Relaxed structures: R-3m MoB2(10-11) on F-43m GaSb(110)

5 cells of MoB2(10-11) on 4 of GaSb(110), with [2-31-1] along [1-10]; the film is strained by +3.6% and −3.6% in the plane and +0.1% along its normal. The learned potential PET-MAD placed the film on the substrate, for up to three pairs of terminations. DFT then relaxed up to 6 Å on each side of the interface, with the rest of the substrate held and the rest of the film rigid, and the same atoms of each slab alone.

The interface (100 B, 44 Ga, 50 Mo and 44 Sb atoms), relaxed in r2SCAN+rVV10:
238
Lattice="8.6404 0 0 0 12.2194 0 0 0 50.4" pbc="T T F"
Sb 2.155 1.736 7.266
Sb 6.475 1.736 7.266
Sb 2.155 7.846 7.266
Sb 6.475 7.846 7.266
Ga 4.313 0.458 8.045
Ga 8.633 0.458 8.045
Ga 4.313 6.568 8.045
Ga 8.633 6.568 8.045
Ga 2.165 3.026 9.603
Ga 6.485 3.026 9.603
Ga 2.165 9.136 9.603
Ga 6.485 9.136 9.603
Sb 0.003 4.568 9.731
Sb 4.323 4.568 9.731
Sb 0.003 10.677 9.731
Sb 4.323 10.677 9.731
Sb 2.163 1.552 11.838
Sb 6.483 1.552 11.838
Sb 2.163 7.662 11.838
Sb 6.483 7.662 11.838
Ga 0.003 0.015 11.874
Ga 4.323 0.015 11.874
Ga 0.003 6.124 11.874
Ga 4.323 6.124 11.874
Ga 2.16 3.055 14.02
Ga 6.48 3.055 14.02
Sb 0 4.582 14.02
Sb 4.32 4.582 14.02
Ga 2.16 9.165 14.02
Ga 6.48 9.165 14.02
Sb 0 10.692 14.02
Sb 4.32 10.692 14.02
Ga 0 0 16.18
Ga 4.32 0 16.18
Sb 2.16 1.527 16.18
Sb 6.48 1.527 16.18
Ga 0 6.11 16.18
Ga 4.32 6.11 16.18
Sb 2.16 7.637 16.18
Sb 6.48 7.637 16.18
Ga 2.16 3.055 18.34
Ga 6.48 3.055 18.34
Sb 0 4.582 18.34
Sb 4.32 4.582 18.34
Ga 2.16 9.165 18.34
Ga 6.48 9.165 18.34
Sb 0 10.692 18.34
Sb 4.32 10.692 18.34
Ga 0 0 20.5
Ga 4.32 0 20.5
Sb 2.16 1.527 20.5
Sb 6.48 1.527 20.5
Ga 0 6.11 20.5
Ga 4.32 6.11 20.5
Sb 2.16 7.637 20.5
Sb 6.48 7.637 20.5
Ga 2.16 3.055 22.66
Ga 6.48 3.055 22.66
Sb 0 4.582 22.66
Sb 4.32 4.582 22.66
Ga 2.16 9.165 22.66
Ga 6.48 9.165 22.66
Sb 0 10.692 22.66
Sb 4.32 10.692 22.66
Sb 6.456 7.589 24.746
Ga 4.333 0.02 24.801
Ga 8.612 0.039 24.845
Ga 8.628 6.141 24.774
Sb 2.192 7.565 24.773
Sb 2.163 1.546 24.85
Sb 6.455 1.574 24.863
Ga 4.34 6.032 24.864
Ga 2.159 3.315 26.829
Ga 2.151 9.131 26.847
Ga 6.543 9.122 26.84
Sb 8.552 4.65 26.934
Sb 4.361 10.608 26.888
Sb 0.016 10.661 27.023
Ga 6.485 2.95 27.164
Sb 4.35 4.725 27.168
Sb 2.439 1.851 29.014
Ga 3.811 11.875 29.092
Sb 6.485 7.838 29.267
Sb 7.03 1.334 29.405
Sb 2.126 8.314 29.429
Ga 8.266 5.063 29.502
Ga 3.857 5.769 29.674
Ga 0.333 10.954 29.665
B 0.977 4.361 31.077
B 7.917 6.824 31.125
B 6.185 9.259 31.111
B 4.424 11.681 31.12
Mo 0.788 0.795 31.166
Mo 6.037 5.669 31.207
Mo 4.317 8.075 31.178
Mo 2.559 10.518 31.185
B 2.714 1.923 31.259
Mo 7.741 3.222 31.263
Mo 3.26 3.981 31.526
Mo 1.515 6.454 31.457
Mo 8.377 8.918 31.463
Mo 4.986 1.537 31.575
Mo 6.697 11.368 31.579
B 1.324 2.865 31.846
B 4.829 10.159 31.789
B 3.087 0.367 31.875
B 8.277 5.29 31.896
B 6.546 7.718 31.926
B 5.568 3.655 32.031
B 7.316 1.221 32.12
B 3.882 6.099 32.097
B 2.143 8.544 32.114
B 0.412 11.008 32.083
B 8.241 0.042 33.005
B 6.497 2.49 33.002
B 4.787 4.913 32.976
B 3.067 7.364 32.983
B 1.318 9.811 32.973
B 5.558 10.629 33.438
B 3.828 0.847 33.474
B 2.087 3.314 33.464
B 0.366 5.758 33.479
B 7.287 8.201 33.483
Mo 0.186 2.171 33.71
Mo 7.099 4.615 33.707
Mo 5.385 7.044 33.705
Mo 3.645 9.482 33.682
Mo 1.905 11.932 33.691
Mo 6.135 0.516 34.086
Mo 4.42 2.965 34.079
Mo 2.693 5.413 34.068
Mo 0.968 7.852 34.069
Mo 7.875 10.294 34.068
B 2.523 1.821 34.394
B 0.802 4.269 34.396
B 7.716 6.71 34.398
B 5.985 9.15 34.394
B 4.264 11.583 34.394
B 8.448 0.187 34.748
B 6.722 2.635 34.746
B 4.999 5.075 34.739
B 3.282 7.523 34.739
B 1.545 9.966 34.737
B 7.644 1.45 35.623
B 5.913 3.893 35.624
B 4.19 6.336 35.621
B 2.466 8.783 35.614
B 0.734 11.223 35.621
B 3.229 2.262 36.019
B 1.501 4.705 36.019
B 8.413 7.149 36.019
B 6.685 9.593 36.019
B 4.957 12.037 36.019
Mo 1.331 1.134 36.296
Mo 8.244 3.578 36.296
Mo 6.516 6.022 36.296
Mo 4.788 8.466 36.296
Mo 3.059 10.91 36.296
Mo 5.549 1.915 36.693
Mo 3.821 4.359 36.693
Mo 2.092 6.802 36.693
Mo 0.364 9.246 36.693
Mo 7.277 11.69 36.693
B 3.65 0.788 36.969
B 1.921 3.232 36.969
B 0.193 5.676 36.969
B 7.106 8.12 36.969
B 5.378 10.564 36.969
B 7.875 1.593 37.353
B 6.147 4.037 37.353
B 4.419 6.481 37.353
B 2.691 8.925 37.353
B 0.963 11.369 37.353
B 0.15 0.407 38.215
B 7.062 2.85 38.215
B 5.334 5.294 38.215
B 3.606 7.738 38.215
B 1.878 10.182 38.215
B 4.378 1.224 38.608
B 2.65 3.667 38.608
B 0.922 6.111 38.608
B 7.834 8.555 38.608
B 6.106 10.999 38.608
Mo 2.481 0.083 38.899
Mo 0.753 2.527 38.899
Mo 7.665 4.971 38.899
Mo 5.937 7.415 38.899
Mo 4.209 9.859 38.899
Mo 6.691 0.876 39.251
Mo 4.963 3.32 39.251
Mo 3.234 5.764 39.251
Mo 1.506 8.208 39.251
Mo 8.419 10.652 39.251
B 3.076 2.188 39.543
B 1.348 4.632 39.543
B 8.26 7.076 39.543
B 6.532 9.52 39.543
B 4.804 11.963 39.543
B 0.376 0.551 39.94
B 7.288 2.995 39.94
B 5.56 5.439 39.94
B 3.832 7.883 39.94
B 2.104 10.327 39.94
B 8.204 1.807 40.814
B 6.476 4.251 40.814
B 4.747 6.694 40.814
B 3.019 9.138 40.814
B 1.291 11.582 40.814
B 5.531 0.182 41.263
B 3.803 2.626 41.263
B 2.075 5.07 41.263
B 0.347 7.513 41.263
B 7.259 9.957 41.263
Mo 1.844 1.457 41.451
Mo 0.116 3.901 41.451
Mo 7.028 6.345 41.451
Mo 5.3 8.789 41.451
Mo 3.572 11.233 41.451
Mo 6.127 2.273 41.733
Mo 4.399 4.717 41.733
Mo 2.671 7.161 41.733
Mo 0.943 9.605 41.733
Mo 7.855 12.049 41.733
B 4.157 1.076 41.783
B 2.429 3.52 41.783
B 0.701 5.964 41.783
B 7.613 8.408 41.783
B 5.885 10.852 41.783
B 8.343 1.911 42.677
B 6.615 4.355 42.677
B 4.887 6.799 42.677
B 3.159 9.243 42.677
B 1.431 11.686 42.677
B 0.6 0.709 43.22
B 7.512 3.153 43.22
B 5.784 5.597 43.22
B 4.056 8.041 43.22
B 2.328 10.485 43.22

The strained slab of R-3m MoB2(10-11) alone (100 B and 50 Mo atoms), relaxed in r2SCAN+rVV10:
150
Lattice="8.6404 0 0 0 12.2194 0 0 0 25.6" pbc="T T F"
B 2.738 1.872 6.747
B 1.009 4.316 6.747
B 7.922 6.76 6.747
B 6.194 9.204 6.747
B 4.466 11.648 6.747
Mo 0.854 0.71 6.874
Mo 7.766 3.154 6.875
Mo 6.038 5.598 6.875
Mo 4.31 8.042 6.875
Mo 2.582 10.486 6.875
Mo 4.952 1.501 7.228
Mo 3.224 3.945 7.228
Mo 1.496 6.389 7.228
Mo 8.408 8.832 7.227
Mo 6.68 11.276 7.228
B 3.087 0.325 7.332
B 1.358 2.769 7.332
B 8.271 5.213 7.332
B 6.543 7.657 7.332
B 4.815 10.101 7.332
B 7.3 1.15 7.605
B 5.572 3.594 7.604
B 3.844 6.037 7.605
B 2.115 8.481 7.605
B 0.387 10.925 7.604
B 6.536 2.438 8.561
B 4.808 4.882 8.561
B 3.08 7.325 8.561
B 1.352 9.77 8.561
B 8.264 12.213 8.561
B 3.835 0.806 9.044
B 2.107 3.25 9.044
B 0.379 5.694 9.044
B 7.291 8.138 9.044
B 5.563 10.582 9.044
Mo 0.199 2.11 9.298
Mo 7.111 4.554 9.298
Mo 5.383 6.997 9.298
Mo 3.655 9.441 9.298
Mo 1.927 11.885 9.298
Mo 6.149 0.468 9.695
Mo 4.421 2.912 9.695
Mo 2.693 5.356 9.695
Mo 0.965 7.8 9.695
Mo 7.877 10.244 9.695
B 2.542 1.769 9.989
B 0.813 4.212 9.989
B 7.726 6.656 9.989
B 5.998 9.1 9.989
B 4.27 11.544 9.989
B 8.465 0.14 10.325
B 6.737 2.584 10.325
B 5.008 5.027 10.325
B 3.28 7.471 10.325
B 1.552 9.915 10.325
B 7.665 1.407 11.204
B 5.937 3.851 11.204
B 4.209 6.295 11.204
B 2.481 8.739 11.204
B 0.753 11.183 11.204
B 3.244 2.22 11.613
B 1.516 4.664 11.613
B 8.428 7.108 11.613
B 6.7 9.552 11.613
B 4.972 11.996 11.613
Mo 1.346 1.093 11.891
Mo 8.258 3.537 11.891
Mo 6.53 5.981 11.891
Mo 4.802 8.424 11.891
Mo 3.074 10.868 11.891
Mo 5.563 1.873 12.287
Mo 3.835 4.317 12.287
Mo 2.107 6.761 12.287
Mo 0.379 9.205 12.287
Mo 7.291 11.649 12.287
B 3.664 0.747 12.564
B 1.936 3.191 12.564
B 0.208 5.635 12.564
B 7.12 8.079 12.564
B 5.392 10.523 12.564
B 7.889 1.552 12.948
B 6.161 3.996 12.948
B 4.433 6.44 12.948
B 2.705 8.884 12.948
B 0.977 11.328 12.948
B 0.165 0.365 13.81
B 7.077 2.809 13.81
B 5.349 5.253 13.81
B 3.621 7.697 13.81
B 1.893 10.141 13.81
B 4.393 1.182 14.203
B 2.664 3.626 14.203
B 0.936 6.07 14.203
B 7.849 8.514 14.203
B 6.121 10.958 14.203
Mo 2.496 0.042 14.494
Mo 0.767 2.486 14.494
Mo 7.68 4.929 14.494
Mo 5.952 7.373 14.494
Mo 4.224 9.817 14.494
Mo 6.705 0.835 14.846
Mo 4.977 3.279 14.846
Mo 3.249 5.723 14.846
Mo 1.521 8.167 14.846
Mo 8.433 10.611 14.846
B 3.09 2.147 15.137
B 1.362 4.59 15.137
B 8.275 7.034 15.137
B 6.547 9.478 15.137
B 4.819 11.922 15.137
B 0.39 0.51 15.535
B 7.303 2.954 15.535
B 5.574 5.397 15.535
B 3.846 7.841 15.535
B 2.118 10.285 15.535
B 8.218 1.765 16.409
B 6.49 4.209 16.409
B 4.762 6.653 16.409
B 3.034 9.097 16.409
B 1.306 11.541 16.409
B 5.546 0.14 16.857
B 3.817 2.584 16.857
B 2.089 5.028 16.857
B 0.361 7.472 16.857
B 7.274 9.916 16.857
Mo 1.859 1.416 17.046
Mo 0.131 3.86 17.046
Mo 7.043 6.304 17.046
Mo 5.315 8.748 17.046
Mo 3.587 11.191 17.046
Mo 6.142 2.232 17.328
Mo 4.414 4.676 17.328
Mo 2.686 7.12 17.328
Mo 0.958 9.564 17.328
Mo 7.87 12.008 17.328
B 4.171 1.035 17.378
B 2.443 3.479 17.378
B 0.715 5.923 17.378
B 7.628 8.367 17.378
B 5.899 10.811 17.378
B 8.358 1.87 18.272
B 6.63 4.313 18.272
B 4.902 6.757 18.272
B 3.173 9.201 18.272
B 1.445 11.645 18.272
B 0.614 0.668 18.814
B 7.527 3.112 18.814
B 5.799 5.556 18.814
B 4.071 8 18.814
B 2.342 10.444 18.814

The interface (100 B, 44 Ga, 50 Mo and 44 Sb atoms), relaxed in r2SCAN+rVV10:
238
Lattice="8.6404 0 0 0 12.2194 0 0 0 50.4" pbc="T T F"
Sb 2.155 1.736 7.46
Sb 6.475 1.736 7.46
Sb 2.155 7.846 7.46
Sb 6.475 7.846 7.46
Ga 4.313 0.458 8.239
Ga 8.633 0.458 8.239
Ga 4.313 6.568 8.239
Ga 8.633 6.568 8.239
Ga 2.165 3.026 9.797
Ga 6.485 3.026 9.797
Ga 2.165 9.136 9.797
Ga 6.485 9.136 9.797
Sb 0.003 4.568 9.925
Sb 4.323 4.568 9.925
Sb 0.003 10.677 9.925
Sb 4.323 10.677 9.925
Sb 2.163 1.552 12.032
Sb 6.483 1.552 12.032
Sb 2.163 7.662 12.032
Sb 6.483 7.662 12.032
Ga 0.003 0.015 12.068
Ga 4.323 0.015 12.068
Ga 0.003 6.124 12.068
Ga 4.323 6.124 12.068
Ga 2.16 3.055 14.214
Ga 6.48 3.055 14.214
Sb 0 4.582 14.214
Sb 4.32 4.582 14.214
Ga 2.16 9.165 14.214
Ga 6.48 9.165 14.214
Sb 0 10.692 14.214
Sb 4.32 10.692 14.214
Ga 0 0 16.374
Ga 4.32 0 16.374
Sb 2.16 1.527 16.374
Sb 6.48 1.527 16.374
Ga 0 6.11 16.374
Ga 4.32 6.11 16.374
Sb 2.16 7.637 16.374
Sb 6.48 7.637 16.374
Ga 2.16 3.055 18.534
Ga 6.48 3.055 18.534
Sb 0 4.582 18.534
Sb 4.32 4.582 18.534
Ga 2.16 9.165 18.534
Ga 6.48 9.165 18.534
Sb 0 10.692 18.534
Sb 4.32 10.692 18.534
Ga 0 0 20.694
Ga 4.32 0 20.694
Sb 2.16 1.527 20.694
Sb 6.48 1.527 20.694
Ga 0 6.11 20.694
Ga 4.32 6.11 20.694
Sb 2.16 7.637 20.694
Sb 6.48 7.637 20.694
Ga 2.16 3.055 22.854
Ga 6.48 3.055 22.854
Sb 0 4.582 22.854
Sb 4.32 4.582 22.854
Ga 2.16 9.165 22.854
Ga 6.48 9.165 22.854
Sb 0 10.692 22.854
Sb 4.32 10.692 22.854
Ga 4.29 0.04 24.966
Sb 6.499 1.455 24.971
Sb 2.153 1.566 25.028
Ga 4.317 6.098 25.027
Ga 8.613 6.072 25.024
Sb 2.14 7.587 24.982
Sb 6.468 7.617 25.005
Ga 0.042 12.172 25.058
Ga 6.48 9.272 27.049
Ga 6.375 2.923 27.123
Ga 2.218 3.191 27.125
Sb 8.528 4.489 27.134
Sb 4.261 10.69 27.088
Sb 4.413 4.627 27.23
Ga 2.205 9.059 27.152
Sb 0.067 10.624 27.239
Sb 2.46 7.322 29.129
Sb 1.827 1.609 29.217
Sb 6.311 1.438 29.349
Ga 3.986 11.957 29.327
Ga 0.418 5.719 29.38
Ga 8.48 12.035 29.461
Sb 6.309 8.387 29.601
Ga 4.63 5.708 29.673
B 2.676 0.165 30.934
B 6.208 5.01 30.944
B 7.908 7.44 30.879
B 4.378 2.655 31.018
B 0.989 9.963 30.978
B 3.381 6.688 31.489
B 5.127 9.141 31.469
B 8.557 1.78 31.616
B 1.627 4.261 31.568
Mo 4.949 0.549 31.733
Mo 6.628 2.926 31.705
Mo 8.371 5.391 31.747
Mo 1.45 7.907 31.671
Mo 3.187 10.33 31.682
B 6.877 11.563 31.68
Mo 2.28 2.148 31.959
Mo 3.987 4.57 32.027
Mo 5.742 7.013 32.005
Mo 7.445 9.48 32.021
Mo 0.505 11.878 32.007
B 0.325 3.307 32.238
B 3.823 8.202 32.243
B 7.251 0.872 32.349
B 2.078 5.764 32.271
B 5.524 10.628 32.26
B 8.033 7.374 32.64
B 2.851 0.048 32.655
B 4.571 2.486 32.717
B 6.283 4.922 32.668
B 1.127 9.812 32.7
B 2.074 10.989 33.537
B 3.756 1.221 33.553
B 5.49 3.671 33.564
B 7.199 6.119 33.557
B 0.287 8.556 33.554
B 1.071 2.848 33.928
B 2.793 5.296 33.93
B 4.529 7.734 33.905
B 6.26 10.187 33.92
B 7.984 0.406 33.968
Mo 6.096 1.542 34.245
Mo 7.811 3.982 34.217
Mo 0.89 6.43 34.215
Mo 2.633 8.863 34.202
Mo 4.353 11.314 34.219
Mo 1.673 0.743 34.586
Mo 3.398 3.197 34.607
Mo 5.126 5.636 34.612
Mo 6.846 8.083 34.576
Mo 8.595 10.533 34.6
B 8.424 1.89 34.889
B 1.509 4.331 34.879
B 3.236 6.772 34.876
B 4.961 9.214 34.876
B 6.696 11.653 34.897
B 3.982 1.071 35.278
B 5.711 3.517 35.28
B 7.433 5.962 35.274
B 0.523 8.402 35.272
B 2.265 10.841 35.27
B 4.9 2.256 36.14
B 6.628 4.699 36.14
B 8.356 7.143 36.14
B 1.444 9.587 36.14
B 3.172 12.031 36.14
B 0.486 1.446 36.525
B 2.214 3.89 36.525
B 3.942 6.334 36.525
B 5.67 8.778 36.525
B 7.399 11.222 36.525
Mo 5.501 0.13 36.802
Mo 7.229 2.574 36.802
Mo 0.317 5.018 36.802
Mo 2.045 7.462 36.802
Mo 3.773 9.906 36.802
Mo 2.806 1.794 37.199
Mo 4.534 4.237 37.199
Mo 6.262 6.681 37.199
Mo 7.99 9.125 37.199
Mo 1.078 11.569 37.199
B 7.819 0.476 37.475
B 0.907 2.92 37.475
B 2.635 5.364 37.475
B 4.363 7.808 37.475
B 6.091 10.251 37.475
B 5.132 2.115 37.859
B 6.86 4.559 37.859
B 8.588 7.002 37.859
B 1.676 9.446 37.859
B 3.404 11.89 37.859
B 4.319 0.858 38.716
B 6.047 3.302 38.716
B 7.775 5.746 38.716
B 0.863 8.19 38.716
B 2.591 10.634 38.716
B 8.548 0.042 39.128
B 1.635 2.486 39.128
B 3.363 4.929 39.128
B 5.091 7.373 39.128
B 6.819 9.817 39.128
Mo 6.652 1.174 39.394
Mo 8.38 3.618 39.394
Mo 1.468 6.062 39.394
Mo 3.196 8.506 39.394
Mo 4.924 10.95 39.394
Mo 2.225 0.388 39.771
Mo 3.953 2.832 39.771
Mo 5.681 5.276 39.771
Mo 7.409 7.72 39.771
Mo 0.497 10.164 39.771
B 0.333 1.522 40.084
B 2.061 3.966 40.084
B 3.789 6.41 40.084
B 5.517 8.854 40.084
B 7.245 11.297 40.084
B 4.562 0.705 40.42
B 6.29 3.149 40.42
B 8.018 5.593 40.42
B 1.106 8.036 40.42
B 2.834 10.48 40.42
B 5.484 1.89 41.265
B 7.212 4.334 41.265
B 0.3 6.777 41.265
B 2.028 9.221 41.265
B 3.756 11.665 41.265
B 1.079 1.067 41.822
B 2.807 3.511 41.822
B 4.535 5.955 41.822
B 6.263 8.399 41.822
B 7.992 10.843 41.822
Mo 7.743 2.267 41.988
Mo 0.831 4.711 41.988
Mo 2.559 7.155 41.988
Mo 4.287 9.599 41.988
Mo 6.015 12.043 41.988
Mo 3.449 1.388 42.247
Mo 5.177 3.832 42.247
Mo 6.905 6.276 42.247
Mo 8.633 8.72 42.247
Mo 1.721 11.164 42.247
B 8.355 0.172 42.319
B 1.442 2.616 42.319
B 3.17 5.06 42.319
B 4.898 7.504 42.319
B 6.627 9.948 42.319
B 5.595 1.796 42.969
B 7.323 4.239 42.969
B 0.411 6.683 42.969
B 2.139 9.127 42.969
B 3.867 11.571 42.969

The strained slab of R-3m MoB2(10-11) alone (100 B and 50 Mo atoms), relaxed in r2SCAN+rVV10:
150
Lattice="8.6404 0 0 0 12.2194 0 0 0 25.6" pbc="T T F"
B 2.704 0.138 6.794
B 4.432 2.581 6.794
B 6.16 5.025 6.794
B 7.888 7.469 6.794
B 0.976 9.913 6.794
Mo 4.86 0.53 7.503
B 8.597 1.77 7.454
Mo 6.588 2.974 7.503
B 1.685 4.214 7.454
Mo 8.316 5.418 7.503
B 3.413 6.657 7.454
Mo 1.404 7.862 7.503
B 5.141 9.101 7.454
Mo 3.132 10.306 7.503
B 6.869 11.545 7.454
Mo 2.287 2.104 7.8
Mo 4.015 4.548 7.8
Mo 5.743 6.992 7.8
Mo 7.471 9.436 7.8
Mo 0.559 11.88 7.8
B 7.25 0.864 7.995
B 0.337 3.308 7.995
B 2.065 5.752 7.995
B 3.793 8.196 7.995
B 5.522 10.64 7.995
B 2.834 0.021 8.505
B 4.562 2.465 8.505
B 6.29 4.909 8.505
B 8.018 7.353 8.505
B 1.106 9.797 8.505
B 3.776 1.191 9.352
B 5.505 3.635 9.352
B 7.233 6.079 9.352
B 0.32 8.523 9.352
B 2.048 10.967 9.352
B 7.982 0.387 9.727
B 1.07 2.831 9.727
B 2.798 5.275 9.727
B 4.526 7.719 9.727
B 6.254 10.163 9.727
Mo 6.09 1.514 10.035
Mo 7.818 3.957 10.035
Mo 0.906 6.401 10.035
Mo 2.634 8.845 10.035
Mo 4.362 11.289 10.035
Mo 1.674 0.729 10.395
Mo 3.402 3.173 10.395
Mo 5.13 5.617 10.395
Mo 6.858 8.061 10.395
Mo 8.586 10.505 10.395
B 8.424 1.861 10.678
B 1.512 4.304 10.678
B 3.24 6.748 10.678
B 4.968 9.192 10.678
B 6.696 11.636 10.678
B 3.987 1.047 11.078
B 5.715 3.491 11.078
B 7.443 5.935 11.078
B 0.531 8.379 11.078
B 2.259 10.823 11.078
B 4.904 2.233 11.94
B 6.633 4.677 11.94
B 8.361 7.121 11.94
B 1.448 9.565 11.94
B 3.176 12.008 11.94
B 0.49 1.424 12.324
B 2.219 3.868 12.324
B 3.947 6.312 12.324
B 5.675 8.756 12.324
B 7.403 11.199 12.324
Mo 5.505 0.107 12.602
Mo 7.233 2.551 12.602
Mo 0.321 4.995 12.602
Mo 2.049 7.439 12.602
Mo 3.777 9.883 12.602
Mo 2.81 1.771 12.998
Mo 4.538 4.215 12.998
Mo 6.266 6.659 12.998
Mo 7.994 9.102 12.998
Mo 1.082 11.546 12.998
B 7.823 0.453 13.275
B 0.911 2.897 13.275
B 2.639 5.341 13.275
B 4.367 7.785 13.275
B 6.095 10.229 13.275
B 5.136 2.092 13.659
B 6.864 4.536 13.659
B 8.592 6.98 13.659
B 1.68 9.424 13.659
B 3.408 11.868 13.659
B 4.324 0.836 14.515
B 6.051 3.279 14.515
B 7.78 5.723 14.515
B 0.867 8.167 14.515
B 2.595 10.611 14.515
B 8.552 0.019 14.928
B 1.64 2.463 14.928
B 3.368 4.907 14.928
B 5.096 7.351 14.928
B 6.824 9.795 14.928
Mo 6.656 1.151 15.194
Mo 8.384 3.595 15.194
Mo 1.472 6.039 15.194
Mo 3.2 8.483 15.194
Mo 4.928 10.927 15.194
Mo 2.229 0.365 15.57
Mo 3.958 2.809 15.57
Mo 5.686 5.253 15.57
Mo 7.414 7.697 15.57
Mo 0.501 10.141 15.57
B 0.337 1.499 15.883
B 2.065 3.943 15.883
B 3.793 6.387 15.883
B 5.521 8.831 15.883
B 7.249 11.275 15.883
B 4.566 0.682 16.22
B 6.295 3.126 16.22
B 8.023 5.57 16.22
B 1.11 8.014 16.22
B 2.838 10.458 16.22
B 5.489 1.867 17.065
B 7.217 4.311 17.065
B 0.304 6.755 17.065
B 2.032 9.199 17.065
B 3.76 11.643 17.065
B 1.083 1.045 17.621
B 2.812 3.489 17.621
B 4.54 5.933 17.621
B 6.268 8.376 17.621
B 7.996 10.82 17.621
Mo 7.747 2.245 17.788
Mo 0.835 4.689 17.788
Mo 2.563 7.133 17.788
Mo 4.291 9.576 17.788
Mo 6.019 12.02 17.788
Mo 3.453 1.366 18.047
Mo 5.181 3.81 18.047
Mo 6.91 6.253 18.047
Mo 8.638 8.697 18.047
Mo 1.725 11.141 18.047
B 8.359 0.149 18.118
B 1.446 2.593 18.118
B 3.175 5.037 18.118
B 4.903 7.481 18.118
B 6.631 9.925 18.118
B 5.599 1.773 18.769
B 7.327 4.217 18.769
B 0.415 6.661 18.769
B 2.143 9.104 18.769
B 3.871 11.548 18.769
